Relaxed structures from a DFT study of O on F's site next to O on F's site in CaF2 (Fm-3m)

They can include metastable forms, forms that only their symmetry keeps from distorting, and reference structures, such as a clean host or a free molecule. Many lattices were held, and may come from another functional. Learned potentials proposed many of the starting structures, and made any amorphous part.

A supercell with the defect (40 Ca, 78 F and 2 O atoms), relaxed in r2SCAN:
120
Lattice="-5.4386 8.1578 8.1578 -8.1578 8.1578 -5.4386 -8.1578 -5.4386 8.1578" pbc="T T T"
Ca -8.16 8.147 -5.416
F -6.786 6.796 -4.079
F -6.799 4.078 -1.351
F -9.493 6.802 -1.364
F -6.792 6.801 -1.356
F -4.104 4.082 -1.347
F -9.521 9.529 -1.344
Ca -2.755 2.729 0.041
Ca -10.857 5.437 -0.016
Ca -5.446 5.449 0.017
Ca -8.156 8.164 0.003
Ca -10.888 10.883 0.003
F -12.244 9.487 1.346
F -6.804 1.348 1.374
F -4.089 1.362 1.37
F -1.356 1.374 1.381
F -12.226 4.104 1.362
F -9.512 4.066 1.351
F -6.798 4.079 1.366
F -4.093 4.085 1.387
F -12.231 6.77 1.359
F -9.513 6.794 1.354
F -6.792 6.827 1.371
F -9.523 9.52 1.364
F -12.237 12.236 1.352
Ca -2.696 0.018 2.718
Ca -10.863 2.709 2.715
Ca -5.447 2.692 2.726
Ca -13.609 5.435 2.734
Ca -8.148 5.432 2.715
Ca -10.88 8.151 2.714
Ca -13.59 10.865 2.7
F -4.025 -1.335 4.044
F -6.797 1.141 4.076
F -9.504 1.336 4.068
F -12.234 1.363 4.077
F -4.09 1.38 4.088
F -6.793 4.004 4.077
F -14.962 4.081 4.105
F -12.234 4.07 4.066
F -9.505 4.066 4.065
F -4.085 4.156 4.08
F -14.962 6.797 4.102
F -12.241 6.796 4.069
F -9.515 6.786 4.062
F -6.788 6.777 4.068
F -14.952 9.516 4.074
F -12.243 9.513 4.073
F -9.542 9.512 4.082
F -14.932 12.233 4.065
F -12.237 12.236 4.069
F -14.938 14.949 4.08
Ca -5.434 -0.11 5.446
Ca -10.903 0.009 5.445
Ca -13.597 2.721 5.439
Ca -8.149 2.674 5.424
Ca -10.873 5.426 5.419
Ca -5.43 5.466 5.43
Ca -8.181 8.14 5.438
Ca -13.596 8.155 5.437
Ca -16.291 10.868 5.431
Ca -10.89 10.882 5.439
Ca -13.584 13.59 5.437
Ca -16.32 5.451 5.457
Ca -8.297 -2.722 5.579
F -6.79 1.342 6.785
F -12.242 1.361 6.803
F -9.515 1.354 6.793
F -14.952 4.08 6.806
F -12.231 4.079 6.775
F -9.503 4.062 6.762
F -6.784 4.072 6.77
F -17.688 6.81 6.812
F -14.959 6.806 6.811
F -12.231 6.795 6.77
F -9.521 6.783 6.775
F -6.788 6.796 6.787
F -17.689 9.539 6.81
F -14.959 9.513 6.8
F -12.249 9.519 6.797
F -9.535 9.523 6.795
F -17.621 12.233 6.758
F -14.936 12.233 6.793
F -6.83 -4.093 6.851
F -6.834 -1.351 6.855
F -9.585 -1.327 6.871
F -6.87 9.479 6.869
Ca -10.869 2.709 8.133
Ca -13.584 5.441 8.142
Ca -8.122 5.428 8.116
Ca -10.875 8.168 8.133
Ca -8.166 0.01 8.183
Ca -16.328 8.166 8.162
Ca -13.595 10.863 8.168
Ca -19.023 10.99 8.166
F -9.451 4.046 9.445
F -9.445 6.836 9.444
F -12.246 1.375 9.53
F -9.52 1.365 9.522
F -14.963 4.105 9.516
F -12.202 4.068 9.462
F -17.68 6.809 9.525
F -14.965 6.771 9.516
F -12.205 6.81 9.461
F -20.388 9.527 9.503
F -17.682 9.549 9.51
F -14.949 9.484 9.525
F -9.532 -1.344 9.553
Ca -10.738 5.445 10.736
Ca -10.886 0.045 10.89
Ca -13.604 2.827 10.866
Ca -16.337 5.438 10.892
Ca -13.605 8.042 10.871
Ca -19.037 8.17 10.867
F -12.238 1.584 12.238
O -12.238 4.681 12.235
O -12.236 6.217 12.237
F -17.697 6.8 12.241
F -15.008 4.053 12.27
F -15.014 6.8 12.276
